Relaxed structures from a DFT study of Nb on Si's site in SiC (P63mc); 4H polytype, quasi-cubic (k) Si site

They can include metastable forms, forms that only their symmetry keeps from distorting, and reference structures, such as a clean host or a free molecule. Many lattices were held, and may come from another functional.

A supercell with the defect (36 C, 1 Nb and 35 Si atoms, charge +1), relaxed in r2SCAN:
72
Lattice="9.228 0 0 4.614 7.9917 0 0 0 10.0714" pbc="T T T"
Si 4.614 2.664 0.005
Si 7.679 2.7 0.01
Si 10.776 2.699 0.009
Si 6.177 5.301 0.009
Si 9.228 5.328 0.001
Si 12.278 5.301 0.01
Si 7.726 7.983 0.01
Si 10.73 7.983 0.009
C 3.077 0 1.891
C 6.152 0 1.89
C 1.538 2.664 1.89
C 4.614 2.664 1.887
C 7.69 2.665 1.891
C 3.075 5.327 1.891
C 6.152 5.328 1.89
C 9.228 5.328 1.885
C 0 0 1.987
Si 3.079 1.778 2.523
Si 6.149 1.778 2.523
Si 9.228 1.801 2.546
Si 4.614 4.436 2.523
Si 7.693 4.442 2.523
Si 10.763 4.441 2.523
Si 6.173 7.091 2.546
Si 9.228 7.1 2.523
Si 12.282 7.091 2.546
C 3.076 1.776 4.412
C 6.152 1.776 4.412
C 9.228 1.782 4.429
C 4.614 4.44 4.412
C 7.692 4.441 4.409
C 10.764 4.441 4.409
C 6.157 7.101 4.429
C 9.228 7.101 4.409
C 12.299 7.101 4.429
Si 0 0 5.039
Si 3.084 0 5.032
Si 6.144 0 5.032
Si 1.542 2.67 5.032
Si 4.614 2.664 5.036
Si 7.686 2.67 5.032
Si 3.072 5.321 5.032
Si 6.155 5.321 5.032
Si 9.228 5.328 5.034
C 4.614 2.664 6.927
C 7.688 2.673 6.915
C 10.767 2.673 6.915
C 6.159 5.322 6.915
C 9.228 5.328 6.921
C 12.296 5.322 6.915
C 7.699 7.988 6.915
C 10.757 7.988 6.915
C 0 0 6.956
Si 1.568 0.905 7.514
Si 7.659 0.905 7.514
Si 9.228 3.554 7.547
Si 4.614 6.181 7.514
Si 7.692 6.214 7.547
Si 10.764 6.215 7.547
Si 4.614 0.889 7.551
Si 3.077 3.551 7.551
Si 6.151 3.551 7.551
C 4.614 0.889 9.447
C 1.66 0.958 9.397
C 7.568 0.958 9.397
C 3.077 3.551 9.447
C 6.15 3.551 9.447
C 9.228 3.552 9.444
C 4.614 6.075 9.397
C 7.69 6.216 9.444
C 10.766 6.216 9.444
Nb 0 0 10.018

A supercell with the defect (128 C, 1 Nb and 127 Si atoms, charge +1), relaxed in r2SCAN:
256
Lattice="12.304 0 0 6.152 10.6556 0 0 0 20.1428" pbc="T T T"
Si 4.619 2.666 0.002
Si 7.684 2.666 0.002
Si 10.744 2.709 0.006
Si 13.861 2.712 0.008
Si 6.151 5.322 0.002
Si 9.23 5.329 0.004
Si 12.303 5.334 0.002
Si 15.376 5.33 0.005
Si 7.718 7.951 0.006
Si 10.772 7.987 0.002
Si 13.833 7.986 0.002
Si 16.885 7.953 0.007
Si 9.279 10.647 0.008
Si 15.329 10.645 0.007
Si 12.304 10.651 0.005
C 3.081 0 1.89
C 6.152 -0.001 1.89
C 9.224 -0.001 1.89
C 1.54 2.668 1.89
C 4.614 2.664 1.887
C 7.69 2.664 1.887
C 10.764 2.667 1.889
C 3.075 5.328 1.89
C 6.152 5.327 1.887
C 9.228 5.328 1.889
C 12.304 5.328 1.889
C 4.611 7.988 1.889
C 7.692 7.988 1.889
C 10.766 7.991 1.889
C 13.841 7.991 1.889
C 0.001 0.001 1.978
Si 3.082 1.779 2.526
Si 6.153 1.777 2.523
Si 9.224 1.779 2.526
Si 12.305 1.805 2.544
Si 4.615 4.44 2.523
Si 7.69 4.44 2.523
Si 10.766 4.447 2.528
Si 13.844 4.448 2.528
Si 6.152 7.099 2.525
Si 9.234 7.1 2.528
Si 12.305 7.104 2.524
Si 15.375 7.1 2.528
Si 7.716 9.754 2.544
Si 10.774 9.765 2.528
Si 13.836 9.765 2.528
Si 16.894 9.754 2.543
C 3.078 1.777 4.415
C 6.154 1.778 4.413
C 9.231 1.777 4.414
C 12.306 1.785 4.425
C 4.616 4.442 4.413
C 7.692 4.442 4.413
C 10.768 4.443 4.416
C 13.844 4.443 4.416
C 6.154 7.106 4.414
C 9.231 7.105 4.416
C 12.306 7.105 4.414
C 15.381 7.105 4.416
C 7.698 9.766 4.425
C 10.769 9.769 4.416
C 13.843 9.769 4.416
C 16.914 9.766 4.425
Si 0.001 0.001 5.042
Si 3.082 0.002 5.046
Si 6.153 0.002 5.042
Si 9.224 0.002 5.046
Si 1.543 2.668 5.046
Si 4.616 2.665 5.041
Si 7.69 2.665 5.04
Si 10.763 2.668 5.046
Si 3.078 5.328 5.042
Si 6.153 5.327 5.04
Si 9.228 5.328 5.042
Si 12.305 5.33 5.042
Si 4.614 7.988 5.046
Si 7.692 7.988 5.046
Si 10.768 7.992 5.042
Si 13.842 7.992 5.042
C 0 0 6.925
C 3.077 0.001 6.928
C 6.152 0.001 6.926
C 9.227 0.001 6.928
C 1.539 2.665 6.928
C 4.614 2.664 6.925
C 7.69 2.664 6.925
C 10.765 2.665 6.928
C 3.077 5.328 6.926
C 6.152 5.328 6.925
C 9.228 5.328 6.926
C 12.304 5.328 6.926
C 4.614 7.991 6.928
C 7.69 7.991 6.928
C 10.766 7.992 6.926
C 13.842 7.992 6.926
Si 1.538 0.888 7.558
Si 4.614 0.888 7.558
Si 7.689 0.888 7.558
Si 10.765 0.888 7.558
Si 3.076 3.551 7.558
Si 6.151 3.551 7.556
Si 9.226 3.552 7.558
Si 12.303 3.552 7.558
Si 4.614 6.214 7.558
Si 7.689 6.214 7.558
Si 10.765 6.215 7.557
Si 13.842 6.215 7.557
Si 6.151 8.879 7.558
Si 9.228 8.879 7.558
Si 12.303 8.879 7.557
Si 15.379 8.879 7.558
C 1.536 0.886 9.449
C 4.612 0.886 9.449
C 7.688 0.886 9.449
C 10.764 0.886 9.449
C 3.074 3.55 9.449
C 9.226 3.55 9.449
C 6.15 3.55 9.448
C 12.302 3.55 9.449
C 4.612 6.214 9.449
C 7.688 6.214 9.449
C 10.764 6.214 9.448
C 13.84 6.214 9.448
C 6.15 8.878 9.449
C 9.226 8.878 9.449
C 12.302 8.878 9.448
C 15.378 8.878 9.449
Si -0.001 -0.001 10.071
Si 3.075 -0.001 10.071
Si 6.151 -0.001 10.07
Si 9.227 -0.001 10.071
Si 1.537 2.663 10.071
Si 4.613 2.663 10.071
Si 7.689 2.663 10.071
Si 10.765 2.663 10.071
Si 3.075 5.327 10.07
Si 6.151 5.326 10.071
Si 9.227 5.327 10.071
Si 12.303 5.327 10.07
Si 4.613 7.991 10.071
Si 7.689 7.991 10.071
Si 10.765 7.991 10.07
Si 13.841 7.991 10.07
C 0 0 11.96
C 3.076 0 11.96
C 6.152 0 11.957
C 9.228 0 11.96
C 1.537 2.664 11.96
C 4.614 2.664 11.959
C 7.689 2.664 11.959
C 10.766 2.664 11.96
C 3.076 5.327 11.957
C 6.152 5.327 11.959
C 9.227 5.327 11.958
C 12.304 5.328 11.957
C 4.614 7.992 11.96
C 7.69 7.992 11.96
C 10.766 7.991 11.957
C 13.841 7.991 11.957
Si 3.078 1.777 12.585
Si 6.153 1.777 12.586
Si 9.228 1.777 12.585
Si 12.305 1.776 12.586
Si 4.615 4.44 12.586
Si 7.691 4.44 12.587
Si 10.767 4.442 12.584
Si 13.842 4.442 12.584
Si 6.153 7.103 12.585
Si 9.23 7.104 12.584
Si 12.305 7.104 12.585
Si 15.379 7.104 12.584
Si 7.69 9.769 12.586
Si 10.768 9.767 12.584
Si 13.842 9.767 12.584
Si 16.92 9.769 12.586
C 3.079 1.778 14.48
C 6.154 1.777 14.482
C 9.229 1.778 14.481
C 12.306 1.777 14.486
C 4.616 4.442 14.482
C 7.692 4.442 14.482
C 10.768 4.444 14.478
C 13.843 4.444 14.478
C 6.154 7.104 14.481
C 9.232 7.105 14.478
C 12.306 7.105 14.48
C 15.379 7.105 14.478
C 7.691 9.77 14.486
C 10.77 9.767 14.478
C 13.842 9.767 14.478
C 16.921 9.77 14.486
Si 0.001 0.001 15.104
Si 3.083 0 15.092
Si 6.153 0 15.099
Si 9.223 0 15.093
Si 1.541 2.671 15.092
Si 4.616 2.665 15.102
Si 7.69 2.665 15.102
Si 10.765 2.67 15.093
Si 3.077 5.329 15.099
Si 6.153 5.328 15.102
Si 9.229 5.329 15.1
Si 12.305 5.33 15.1
Si 4.611 7.988 15.093
Si 7.695 7.988 15.093
Si 10.768 7.992 15.1
Si 13.841 7.992 15.1
C 0.001 0.001 17.03
C 4.615 2.664 16.994
C 7.69 2.664 16.994
C 10.764 2.674 16.983
C 13.844 2.676 16.982
C 6.152 5.328 16.994
C 9.23 5.329 16.99
C 12.304 5.329 16.991
C 15.379 5.329 16.989
C 7.698 7.985 16.983
C 10.767 7.991 16.991
C 13.84 7.991 16.991
C 16.909 7.985 16.982
C 9.239 10.652 16.982
C 12.305 10.653 16.989
C 15.37 10.651 16.982
Si 1.573 0.908 17.582
Si 4.621 0.888 17.619
Si 7.682 0.888 17.619
Si 10.732 0.905 17.584
Si 3.08 3.558 17.619
Si 6.151 3.551 17.623
Si 9.223 3.557 17.62
Si 12.303 3.556 17.616
Si 4.61 6.209 17.619
Si 7.692 6.209 17.62
Si 10.766 6.215 17.621
Si 13.841 6.215 17.621
Si 6.15 8.841 17.585
Si 9.232 8.877 17.616
Si 12.303 8.878 17.621
Si 15.374 8.876 17.616
C 4.633 0.889 19.516
C 7.669 0.889 19.516
C 1.671 0.963 19.469
C 10.634 0.955 19.47
C 3.087 3.567 19.516
C 6.151 3.551 19.517
C 9.216 3.565 19.517
C 12.302 3.551 19.515
C 4.605 6.197 19.516
C 7.696 6.198 19.517
C 10.764 6.214 19.518
C 13.839 6.213 19.518
C 6.145 8.733 19.47
C 9.227 8.877 19.515
C 12.301 8.878 19.518
C 15.374 8.875 19.515
Nb 0.005 0.004 20.081

A supercell with the defect (36 C, 1 Nb and 35 Si atoms, charge +1), relaxed in HSE06 with r2SCAN's correction to the forces for the k-mesh:
72
Lattice="9.2062 0 0 4.6031 7.9728 0 0 0 10.0483" pbc="T T T"
Si 4.6 2.655 0.004
Si 7.658 2.692 0.01
Si 10.748 2.692 0.009
Si 6.16 5.286 0.009
Si 9.203 5.313 0
Si 12.245 5.286 0.01
Si 7.706 7.961 0.01
Si 10.702 7.961 0.009
C 1.535 2.657 1.886
C 4.603 2.657 1.883
C 7.672 2.658 1.886
C 3.068 5.314 1.886
C 6.138 5.314 1.886
C 9.206 5.314 1.881
C 7.673 7.972 1.886
C 10.74 7.972 1.886
C 4.603 7.972 1.976
Si 3.075 1.775 2.517
Si 6.137 1.775 2.517
Si 9.209 1.798 2.539
Si 4.606 4.427 2.517
Si 7.678 4.433 2.518
Si 10.74 4.433 2.518
Si 6.162 7.076 2.539
Si 9.209 7.085 2.518
Si 12.256 7.076 2.539
C 3.075 1.778 4.402
C 6.144 1.778 4.402
C 9.213 1.783 4.418
C 4.61 4.435 4.402
C 7.681 4.437 4.398
C 10.745 4.436 4.398
C 6.149 7.09 4.418
C 9.213 7.09 4.398
C 12.277 7.09 4.418
Si 0.003 0.003 5.026
Si 3.08 0.003 5.02
Si 6.133 0.003 5.02
Si 1.542 2.667 5.02
Si 4.606 2.661 5.024
Si 7.671 2.667 5.02
Si 3.068 5.312 5.02
Si 6.144 5.312 5.02
Si 9.209 5.318 5.022
C 0.001 0 6.939
C 4.604 2.657 6.911
C 7.672 2.667 6.899
C 10.743 2.667 6.899
C 6.146 5.309 6.899
C 9.207 5.315 6.905
C 12.268 5.309 6.899
C 7.682 7.969 6.899
C 10.733 7.969 6.899
Si 1.563 0.901 7.496
Si 4.601 0.884 7.534
Si 7.64 0.901 7.496
Si 3.068 3.541 7.534
Si 6.135 3.54 7.534
Si 9.205 3.543 7.53
Si 4.601 6.164 7.496
Si 7.672 6.197 7.53
Si 10.737 6.198 7.53
C 1.646 0.948 9.377
C 4.597 0.883 9.425
C 7.548 0.948 9.377
C 3.064 3.537 9.425
C 6.13 3.538 9.425
C 9.2 3.538 9.422
C 4.597 6.06 9.377
C 7.666 6.196 9.422
C 10.734 6.196 9.422
Nb 13.807 7.971 9.992

A supercell with the defect (36 C, 1 Nb and 35 Si atoms, charge +1), relaxed in PBEsol with r2SCAN's correction to the forces for the k-mesh:
72
Lattice="9.2371 0 0 4.6185 7.9995 0 0 0 10.0796" pbc="T T T"
Si 4.615 2.664 0.005
Si 7.686 2.7 0.011
Si 10.782 2.699 0.01
Si 6.181 5.306 0.011
Si 9.234 5.331 0.001
Si 12.286 5.305 0.011
Si 7.73 7.986 0.011
Si 10.739 7.986 0.01
C 1.54 2.666 1.893
C 4.619 2.666 1.889
C 7.697 2.667 1.893
C 3.079 5.331 1.893
C 6.159 5.332 1.893
C 9.237 5.332 1.887
C 7.699 7.999 1.893
C 10.776 7.999 1.893
C 0 0 1.979
Si 3.085 1.781 2.525
Si 6.158 1.781 2.525
Si 9.24 1.804 2.544
Si 4.621 4.442 2.525
Si 7.704 4.448 2.526
Si 10.776 4.448 2.526
Si 6.182 7.1 2.544
Si 9.24 7.109 2.526
Si 12.298 7.1 2.544
C 3.086 1.784 4.416
C 6.165 1.784 4.416
C 9.244 1.789 4.431
C 4.625 4.45 4.416
C 7.707 4.452 4.413
C 10.781 4.452 4.413
C 6.169 7.114 4.431
C 9.244 7.114 4.412
C 12.319 7.115 4.431
Si 0.003 0.004 5.042
Si 3.09 0.004 5.035
Si 6.154 0.004 5.035
Si 1.547 2.676 5.035
Si 4.622 2.67 5.04
Si 7.697 2.676 5.035
Si 3.079 5.33 5.035
Si 6.165 5.33 5.036
Si 9.241 5.337 5.039
C 4.619 2.666 6.932
C 7.698 2.676 6.921
C 10.779 2.676 6.921
C 6.167 5.327 6.921
C 9.238 5.333 6.927
C 12.309 5.327 6.921
C 7.708 7.995 6.92
C 10.769 7.995 6.921
C 0.001 0 6.96
Si 1.567 0.903 7.52
Si 7.667 0.903 7.52
Si 4.617 6.187 7.52
Si 4.617 0.887 7.558
Si 3.078 3.553 7.558
Si 6.156 3.552 7.558
Si 9.236 3.555 7.553
Si 7.698 6.218 7.553
Si 10.773 6.218 7.553
C 1.653 0.953 9.405
C 7.572 0.951 9.406
C 4.611 6.079 9.406
C 4.613 0.885 9.455
C 3.074 3.549 9.455
C 6.15 3.549 9.454
C 9.231 3.55 9.451
C 7.691 6.216 9.451
C 10.769 6.216 9.451
Nb 4.616 7.997 10.023
